Relaxed structures from a DFT study of the reaction Mo(CO)6 → Mo(CO)5* + CO* (dissociative adsorption) on bare Co(0001)

They can include metastable forms and reference structures, such as a clean host or a free molecule. Learned potentials proposed many of the starting structures, and made any amorphous part.

A slab (C6Co64MoO6, net moment 113.4 μB), relaxed in r2SCAN+rVV10 with the first 32 atoms held:
77
Lattice="9.8533 0 0 -4.9267 8.5332 0 0 0 27.5" pbc="T T F"
Co 0 1.422 6
Co 2.463 1.422 6
Co 4.927 1.422 6
Co 7.39 1.422 6
Co -1.232 3.555 6
Co 1.232 3.555 6
Co 3.695 3.555 6
Co 6.158 3.555 6
Co -2.463 5.689 6
Co 0 5.689 6
Co 2.463 5.689 6
Co 4.927 5.689 6
Co -3.695 7.822 6
Co -1.232 7.822 6
Co 1.232 7.822 6
Co 3.695 7.822 6
Co 1.232 0.711 8.001
Co 3.695 0.711 8.001
Co 6.158 0.711 8.001
Co 8.622 0.711 8.001
Co 0 2.844 8.001
Co 2.463 2.844 8.001
Co 4.927 2.844 8.001
Co 7.39 2.844 8.001
Co -1.232 4.978 8.001
Co 1.232 4.978 8.001
Co 3.695 4.978 8.001
Co 6.158 4.978 8.001
Co -2.463 7.111 8.001
Co 0 7.111 8.001
Co 2.463 7.111 8.001
Co 4.927 7.111 8.001
Co -0.006 5.7 10.04
Co 2.459 5.697 10.035
Co 4.938 5.698 10.045
Co -1.227 7.829 10.025
Co 3.69 7.823 10.045
Co 0.002 1.433 10.091
Co 2.454 1.407 10.054
Co 4.932 1.437 10.094
Co 7.377 1.421 10.064
Co -1.223 3.531 10.058
Co 3.697 3.55 10.058
Co 1.21 3.551 10.065
Co 6.136 3.558 10.083
Co -2.469 5.678 10.054
Co -3.703 7.838 10.062
Co 1.215 7.841 10.065
Co 2.443 2.824 11.946
Co 1.243 4.997 11.941
Co 3.672 5.003 11.936
Co 3.688 0.71 11.964
Co 8.629 0.71 11.961
Co 7.385 2.884 11.965
Co -1.216 4.964 11.978
Co 6.114 4.99 12.047
Co -2.449 7.112 11.976
Co -0.035 7.105 11.98
Co 2.44 7.126 11.964
Co 4.889 7.134 11.999
Co 1.221 0.677 12.127
Co 6.166 0.71 12.09
Co 0.025 2.829 12.093
Co 4.866 2.857 12.081
C -3.476 7.742 13.397
C 6.558 0.946 13.78
C 5.782 4.329 13.81
C -1.061 4.079 14.059
O -0.272 3.192 14.221
O 4.981 3.552 14.245
Mo -2.325 5.559 14.209
O -3.633 7.46 14.575
O 6.816 1.117 14.889
C -0.789 6.629 15.039
O 0.088 7.15 15.554
C -2.703 4.759 16.019
O 6.935 4.223 17.003

A slab (C6Co64MoO6, net moment 113.7 μB), relaxed in r2SCAN+rVV10 with the first 32 atoms held:
77
Lattice="9.8533 0 0 -4.9267 8.5332 0 0 0 27.5" pbc="T T F"
Co 0 1.422 6
Co 2.463 1.422 6
Co 4.927 1.422 6
Co 7.39 1.422 6
Co -1.232 3.555 6
Co 1.232 3.555 6
Co 3.695 3.555 6
Co 6.158 3.555 6
Co -2.463 5.689 6
Co 0 5.689 6
Co 2.463 5.689 6
Co 4.927 5.689 6
Co -3.695 7.822 6
Co -1.232 7.822 6
Co 1.232 7.822 6
Co 3.695 7.822 6
Co 1.232 0.711 8.001
Co 3.695 0.711 8.001
Co 6.158 0.711 8.001
Co 8.622 0.711 8.001
Co 0 2.844 8.001
Co 2.463 2.844 8.001
Co 4.927 2.844 8.001
Co 7.39 2.844 8.001
Co -1.232 4.978 8.001
Co 1.232 4.978 8.001
Co 3.695 4.978 8.001
Co 6.158 4.978 8.001
Co -2.463 7.111 8.001
Co 0 7.111 8.001
Co 2.463 7.111 8.001
Co 4.927 7.111 8.001
Co 0.002 1.424 10.041
Co 4.91 1.424 10.045
Co 1.229 3.56 10.035
Co -0.007 5.69 10.044
Co 2.453 1.428 10.054
Co 7.383 1.433 10.052
Co -1.246 3.558 10.062
Co 3.692 3.572 10.06
Co 6.169 3.558 10.071
Co -2.479 5.713 10.074
Co 2.471 5.692 10.074
Co 4.929 5.691 10.093
Co -3.701 7.813 10.081
Co -1.254 7.823 10.075
Co 1.228 7.81 10.06
Co 3.685 7.81 10.07
Co 6.148 0.714 11.93
Co 8.646 0.738 11.94
Co 1.22 4.963 11.948
Co 1.231 0.712 11.978
Co 3.688 0.745 11.995
Co 4.893 2.845 11.961
Co 7.414 2.806 12.048
Co 0.012 2.851 11.956
Co 2.458 2.859 11.963
Co -1.226 4.987 11.957
Co 3.702 4.983 12.047
Co 6.186 4.952 12.042
Co -0.004 7.102 11.99
Co 2.419 7.121 12.03
Co 4.919 7.141 12.07
Co -2.478 7.127 12.162
C -1.485 7.671 13.545
C 6.351 4.069 13.696
C 3.868 6.888 13.66
O 6.748 3.008 14.114
O 2.803 7.245 14.116
Mo 5.752 6.056 14.328
O -1.006 7.958 14.576
C -4.135 7.804 15.369
C 4.488 5.156 15.549
C -2.651 5.578 15.67
O 0.796 0.247 15.96
O 3.729 4.621 16.223
O -1.874 5.294 16.455

A slab (C6Co64MoO6, net moment 114.5 μB), relaxed in r2SCAN+rVV10 with the first 32 atoms held:
77
Lattice="9.8533 0 0 -4.9267 8.5332 0 0 0 27.5" pbc="T T F"
Co 0 1.422 6
Co 2.463 1.422 6
Co 4.927 1.422 6
Co 7.39 1.422 6
Co -1.232 3.556 6
Co 1.232 3.556 6
Co 3.695 3.556 6
Co 6.158 3.556 6
Co -2.463 5.689 6
Co 0 5.689 6
Co 2.463 5.689 6
Co 4.927 5.689 6
Co -3.695 7.822 6
Co -1.232 7.822 6
Co 1.232 7.822 6
Co 3.695 7.822 6
Co 1.232 0.711 8.001
Co 3.695 0.711 8.001
Co 6.158 0.711 8.001
Co 8.622 0.711 8.001
Co 0 2.844 8.001
Co 2.463 2.844 8.001
Co 4.927 2.844 8.001
Co 7.39 2.844 8.001
Co -1.232 4.978 8.001
Co 1.232 4.978 8.001
Co 3.695 4.978 8.001
Co 6.158 4.978 8.001
Co -2.463 7.111 8.001
Co 0 7.111 8.001
Co 2.463 7.111 8.001
Co 4.927 7.111 8.001
Co -0.005 1.427 10.062
Co 2.46 1.425 10.06
Co 4.922 1.425 10.062
Co 7.384 1.425 10.06
Co -1.235 3.557 10.065
Co 1.226 3.557 10.065
Co 3.69 3.558 10.062
Co 6.154 3.558 10.062
Co -2.468 5.693 10.065
Co -0.005 5.691 10.06
Co 2.459 5.693 10.065
Co 4.922 5.69 10.06
Co -3.698 7.823 10.062
Co -1.238 7.824 10.065
Co 1.229 7.824 10.065
Co 3.688 7.824 10.062
Co 1.227 0.712 11.979
Co 3.692 0.716 11.986
Co 6.154 0.716 11.986
Co 8.619 0.712 11.979
Co -0.004 2.845 11.999
Co 2.463 2.845 11.986
Co 4.923 2.846 11.99
Co 7.383 2.845 11.986
Co -1.236 4.979 11.983
Co 1.229 4.979 11.983
Co 3.694 4.977 11.986
Co 6.152 4.977 11.986
Co -2.468 7.114 11.999
Co -0.004 7.114 11.983
Co 2.461 7.113 11.998
Co 4.923 7.114 11.98
O 0.004 2.689 15.081
O -2.566 7.18 15.077
O 2.594 7.159 15.083
C -3.426 7.668 15.649
C 0.007 1.699 15.653
C 3.452 7.655 15.652
Mo -4.916 8.516 16.782
C 1.453 0.824 17.979
C 8.41 0.812 17.974
C 4.947 6.836 17.966
O 2.254 1.29 18.644
O 7.604 1.27 18.638
O 4.951 5.905 18.625

A slab (C6Co64MoO6, net moment 113.8 μB), relaxed in r2SCAN+rVV10 with the first 32 atoms held:
77
Lattice="9.8533 0 0 -4.9267 8.5332 0 0 0 27.5" pbc="T T F"
Co 0 1.422 6
Co 2.463 1.422 6
Co 4.927 1.422 6
Co 7.39 1.422 6
Co -1.232 3.555 6
Co 1.232 3.555 6
Co 3.695 3.555 6
Co 6.158 3.555 6
Co -2.463 5.689 6
Co 0 5.689 6
Co 2.463 5.689 6
Co 4.927 5.689 6
Co -3.695 7.822 6
Co -1.232 7.822 6
Co 1.232 7.822 6
Co 3.695 7.822 6
Co 1.232 0.711 8.001
Co 3.695 0.711 8.001
Co 6.158 0.711 8.001
Co 8.622 0.711 8.001
Co 0 2.844 8.001
Co 2.463 2.844 8.001
Co 4.927 2.844 8.001
Co 7.39 2.844 8.001
Co -1.232 4.978 8.001
Co 1.232 4.978 8.001
Co 3.695 4.978 8.001
Co 6.158 4.978 8.001
Co -2.463 7.111 8.001
Co 0 7.111 8.001
Co 2.463 7.111 8.001
Co 4.927 7.111 8.001
Co 0.001 1.421 10.039
Co 2.447 1.429 10.047
Co 4.906 1.422 10.04
Co 1.221 3.564 10.031
Co -0.008 5.694 10.038
Co 3.68 7.813 10.046
Co 7.379 1.431 10.053
Co 6.168 3.548 10.051
Co -1.253 3.553 10.061
Co 3.685 3.574 10.065
Co -2.473 5.713 10.056
Co 2.481 5.689 10.103
Co 4.924 5.682 10.1
Co -3.7 7.812 10.077
Co -1.257 7.826 10.089
Co 1.225 7.809 10.054
Co 6.131 0.71 11.925
Co 8.634 0.722 11.929
Co -1.225 4.993 11.942
Co 1.226 0.708 11.969
Co 3.675 0.755 12.022
Co 0.013 2.845 11.952
Co 2.464 2.865 11.963
Co 4.882 2.858 11.956
Co 6.212 4.933 12.002
Co 1.209 4.954 11.955
Co -0.028 7.102 12.018
Co 2.416 7.139 12.028
Co 4.911 7.141 12.024
Co 7.41 2.795 12.052
Co 3.705 5.007 12.163
Co -2.501 7.106 12.207
C -1.303 7.889 13.451
C 3.579 6.373 13.623
C 6.359 3.99 13.718
O 6.909 2.983 14.098
O 2.568 6.881 14.091
Mo 5.571 5.881 14.26
O -1.034 8.063 14.586
C -4.454 7.744 15.085
C -2.668 5.749 15.508
O 0.409 0.244 15.566
C 4.52 4.955 15.683
O -1.807 5.63 16.243
O 3.895 4.402 16.465

A slab (C6Co64MoO6, net moment 113.9 μB), relaxed in r2SCAN+rVV10 with the first 32 atoms held:
77
Lattice="9.8533 0 0 -4.9267 8.5332 0 0 0 27.5" pbc="T T F"
Co 0 1.422 6
Co 2.463 1.422 6
Co 4.927 1.422 6
Co 7.39 1.422 6
Co -1.232 3.555 6
Co 1.232 3.555 6
Co 3.695 3.555 6
Co 6.158 3.555 6
Co -2.463 5.689 6
Co 0 5.689 6
Co 2.463 5.689 6
Co 4.927 5.689 6
Co -3.695 7.822 6
Co -1.232 7.822 6
Co 1.232 7.822 6
Co 3.695 7.822 6
Co 1.232 0.711 8.001
Co 3.695 0.711 8.001
Co 6.158 0.711 8.001
Co 8.622 0.711 8.001
Co 0 2.844 8.001
Co 2.463 2.844 8.001
Co 4.927 2.844 8.001
Co 7.39 2.844 8.001
Co -1.232 4.978 8.001
Co 1.232 4.978 8.001
Co 3.695 4.978 8.001
Co 6.158 4.978 8.001
Co -2.463 7.111 8.001
Co 0 7.111 8.001
Co 2.463 7.111 8.001
Co 4.927 7.111 8.001
Co 2.459 1.419 10.036
Co 3.691 3.547 10.031
Co -1.219 3.553 10.045
Co 6.156 3.564 10.039
Co 4.926 5.678 10.048
Co 3.702 7.811 10.041
Co 0.01 1.431 10.054
Co 4.936 1.41 10.061
Co 7.384 1.415 10.055
Co 1.219 3.577 10.104
Co -2.455 5.696 10.078
Co 0.005 5.696 10.101
Co 2.45 5.676 10.066
Co -3.688 7.806 10.089
Co -1.251 7.808 10.056
Co 1.231 7.841 10.053
Co 3.676 0.714 11.941
Co 8.633 0.694 11.926
Co 7.374 2.854 11.931
Co 1.251 0.697 12.018
Co -0.004 2.795 12.031
Co 2.494 2.84 11.954
Co 4.918 2.859 11.953
Co -1.253 4.954 12.022
Co 3.675 4.971 11.963
Co 6.163 4.978 11.969
Co 2.474 7.07 11.956
Co 4.897 7.075 12.019
Co 0.011 7.183 12.003
Co 6.189 0.757 12.056
Co 1.201 4.976 12.165
Co -2.441 7.083 12.208
C -3.706 7.748 13.448
C 0.108 4.181 13.629
C 0.757 7.779 13.723
O 6.277 0.227 14.104
O 0.164 3.051 14.096
Mo -0.488 6.149 14.258
O -4.01 7.884 14.58
C -2.025 5.067 15.064
O 6.959 4.497 15.537
C -1.192 7.611 15.502
C 0.825 5.705 15.698
O -1.526 8.414 16.237
O 1.606 5.441 16.489

A slab (C6Co64MoO6, net moment 114 μB), relaxed in r2SCAN+rVV10 with the first 32 atoms held:
77
Lattice="9.8533 0 0 -4.9267 8.5332 0 0 0 27.5" pbc="T T F"
Co 0 1.422 6
Co 2.463 1.422 6
Co 4.927 1.422 6
Co 7.39 1.422 6
Co -1.232 3.555 6
Co 1.232 3.555 6
Co 3.695 3.555 6
Co 6.158 3.555 6
Co -2.463 5.689 6
Co 0 5.689 6
Co 2.463 5.689 6
Co 4.927 5.689 6
Co -3.695 7.822 6
Co -1.232 7.822 6
Co 1.232 7.822 6
Co 3.695 7.822 6
Co 1.232 0.711 8.001
Co 3.695 0.711 8.001
Co 6.158 0.711 8.001
Co 8.622 0.711 8.001
Co 0 2.844 8.001
Co 2.463 2.844 8.001
Co 4.927 2.844 8.001
Co 7.39 2.844 8.001
Co -1.232 4.978 8.001
Co 1.232 4.978 8.001
Co 3.695 4.978 8.001
Co 6.158 4.978 8.001
Co -2.463 7.111 8.001
Co 0 7.111 8.001
Co 2.463 7.111 8.001
Co 4.927 7.111 8.001
Co 1.216 3.566 10.037
Co 3.704 3.565 10.036
Co -0.01 5.696 10.033
Co 2.46 5.714 10.034
Co 4.929 5.696 10.033
Co 1.224 7.838 10.045
Co 3.695 7.838 10.044
Co 0.002 1.44 10.061
Co 2.459 1.413 10.056
Co 4.914 1.438 10.059
Co 7.385 1.454 10.085
Co -1.249 3.544 10.103
Co 6.167 3.544 10.103
Co -2.468 5.703 10.095
Co -3.688 7.821 10.08
Co -1.248 7.82 10.08
Co 2.461 2.861 11.909
Co 1.251 5.009 11.926
Co 3.67 5.01 11.925
Co 1.227 0.691 12.031
Co 3.697 0.691 12.032
Co 6.168 0.719 11.96
Co 8.605 0.721 11.959
Co 0.05 2.818 12.015
Co 4.87 2.82 12.018
Co -1.179 4.997 12.014
Co 6.101 4.999 12.016
Co 0.01 7.11 11.966
Co 2.46 7.143 11.971
Co 4.911 7.111 11.966
Co 7.386 2.912 12.248
Co -2.465 7.105 12.186
C 2.461 0.041 13.452
C -0.89 3.701 13.745
C 5.825 3.691 13.745
O 0.058 3.034 14.093
O 4.875 3.029 14.096
Mo -2.462 4.956 14.26
O 2.462 0.294 14.606
C -1.03 6.19 15.106
C 5.949 6.178 15.108
O -0.224 6.819 15.61
O 5.141 6.802 15.613
C 7.398 3.831 15.92
O 7.402 3.135 16.826
